Relaxed point defects in SmLaThAl6 (P6mm)

Each is one defect in a periodic cell, named by the atoms that it adds and removes. Nearby atoms may have rearranged, and its site needn't be the most stable one. Unless it was free, the lattice is the bulk crystal's, which may come from another functional.

One interstitial H atom (Al6HLaSmTh), relaxed in r2SCAN with the lattice free:
10
Lattice="2.214 3.8348 0.0002 2.214 -3.8348 -0.0001 0.0001 0.0004 -12.6303" pbc="T T T"
Sm 2.213 -3.817 -12.548
Al 2.213 -1.26 -10.707
Al 2.213 1.296 -10.565
H 2.213 1.296 -8.759
La 2.213 -3.817 -8.362
Al 2.213 -1.261 -6.136
Al 2.213 1.296 -6.034
Th 2.213 -3.817 -4.03
Al 2.213 -1.261 -1.966
Al 2.213 1.296 -1.963
